Relaxed structures from a DFT study of the aqueous equilibrium [TiF2(H2O)4]⁺ + F⁻ ⇌ [TiF3(H2O)3] + H2O

They can include metastable forms and fragments. Learned potentials proposed many of the starting structures.

A dissolved species (3 F, 6 H, 3 O and 1 Ti atoms, doublet), relaxed in B3LYP-D4 in a continuum of water:
13
pbc="F F F"
Ti 0.335 0.351 0.016
F 1.659 1.739 -0.118
F -1.177 1.451 0.202
F 1.494 -1.122 -0.126
O -1.221 -1.296 0.219
O 0.083 0.384 -2.137
O 0.59 0.325 2.173
H -2.107 -1.099 -0.127
H -0.978 -2.154 -0.163
H -0.228 -0.418 -2.588
H 0.814 0.73 -2.675
H -0.125 -0.042 2.718
H 0.861 1.151 2.608

A dissolved species (3 F, 4 H, 2 O and 1 Ti atoms, doublet), relaxed in B3LYP-D4 in a continuum of water:
10
pbc="F F F"
Ti 0.02 -0.078 0.021
F 0.319 -1.907 0.253
F 0.817 0.872 1.448
F -0.88 0.825 -1.308
O 1.871 0.075 -1.049
O -1.769 -0.245 1.192
H 1.953 -0.311 -1.937
H -2.541 -0.713 0.83
H 2.325 0.934 -1.083
H -2.116 0.548 1.633

A dissolved species (3 F, 4 H, 2 O and 1 Ti atoms, doublet), relaxed in B3LYP-D4 in a continuum of water:
10
pbc="F F F"
Ti -0.023 -0.048 -0.05
F 0.551 -1.69 0.593
F 0.472 1.417 1.047
F -0.984 0.431 -1.555
O 1.814 0.233 -1.113
O -1.814 -0.248 1.113
H 2.557 0.668 -0.661
H -2.53 -0.836 0.819
H 2.198 -0.477 -1.654
H -2.242 0.551 1.46

A dissolved species with 12 outer waters (3 F, 30 H, 15 O and 1 Ti atoms, doublet), relaxed in B3LYP-D4 in a continuum of water:
49
pbc="F F F"
Ti 1.179 0.883 0.079
F 1.699 2.763 0.05
F -0.729 1.292 0.009
F 2.888 0.15 0.112
O 0.457 -1.225 0.176
O 1.158 0.784 -2.083
O 1.126 0.986 2.222
H -0.326 -1.516 -0.358
H 1.144 -1.94 0.051
H 0.269 0.568 -2.439
H 1.453 1.602 -2.575
H 0.731 0.199 2.662
H 0.735 1.799 2.648
O -1.629 -2.112 -1.342
H -2.45 -2.234 -0.84
H -1.753 -1.274 -1.85
O 1.879 3.001 -3.375
H 2.003 2.868 -4.326
H 1.075 3.579 -3.292
O 0.04 3.212 3.245
H -0.719 3.342 2.627
H -0.358 3.081 4.119
O 0.105 -1.523 2.857
H 0.067 -1.481 1.869
H -0.817 -1.558 3.153
O -0.33 4.537 -2.947
H -0.257 4.663 -1.963
H -1.125 3.996 -3.073
O 2.098 -3.32 -0.067
H 1.43 -3.815 -0.599
H 1.943 -3.638 0.854
O -1.58 0.393 -2.386
H -2.208 0.89 -2.932
H -1.526 0.862 -1.525
O 0.068 4.835 -0.282
H 0.722 4.107 -0.15
H -0.713 4.524 0.222
O -1.811 3.394 1.235
H -1.551 2.565 0.771
H -2.776 3.371 1.318
O -0.082 -4.513 -1.328
H -0.627 -3.706 -1.431
H -0.403 -4.922 -0.495
O 1.276 -4.105 2.497
H 0.537 -4.642 2.14
H 0.863 -3.251 2.748
O -0.778 -5.572 1.204
H -1.678 -5.359 1.499
H -0.715 -6.537 1.288

A dissolved species with 12 outer waters (3 F, 30 H, 15 O and 1 Ti atoms, doublet), relaxed in B3LYP-D4 in a continuum of water:
49
pbc="F F F"
Ti 1.155 -0.364 -0.34
F 2.665 0.812 -0.057
F 0.032 0.962 -1.212
F 2.008 -1.877 0.415
O -0.634 -1.743 -0.588
O 1.958 -0.828 -2.273
O 0.362 0.162 1.554
H -1.432 -1.294 -0.947
H -0.524 -2.607 -1.063
H 2.023 -0.016 -2.831
H 1.545 -1.531 -2.848
H -0.294 -0.476 1.92
H 0.038 1.083 1.777
O -0.181 3.593 -0.357
H -0.131 2.73 -0.813
H -0.439 3.332 0.558
O 1.731 3.75 3.191
H 2.103 3.618 2.281
H 2.249 3.163 3.764
O -3.052 2.201 3.118
H -3.239 1.418 2.537
H -3.148 1.871 4.024
O -2.547 0.154 -1.171
H -3.091 0.296 -1.96
H -1.733 0.683 -1.304
O 2.488 3.425 0.57
H 1.605 3.612 0.178
H 2.618 2.468 0.379
O -1.46 -1.812 2.042
H -1.332 -2.601 2.59
H -1.203 -2.06 1.125
O 1.707 1.674 -3.366
H 0.95 1.703 -2.75
H 1.315 1.753 -4.25
O 0.927 -2.753 -3.827
H 0.481 -3.337 -3.167
H 0.215 -2.423 -4.396
O 2.007 -4.503 -0.124
H 1.84 -4.993 0.696
H 2.054 -3.557 0.146
O -0.123 -4.132 -1.726
H -0.772 -4.851 -1.721
H 0.625 -4.414 -1.133
O -3.482 0.054 1.482
H -3.223 0.19 0.545
H -2.874 -0.652 1.788
O -0.534 2.577 2.164
H -1.394 2.523 2.649
H 0.139 3.019 2.732
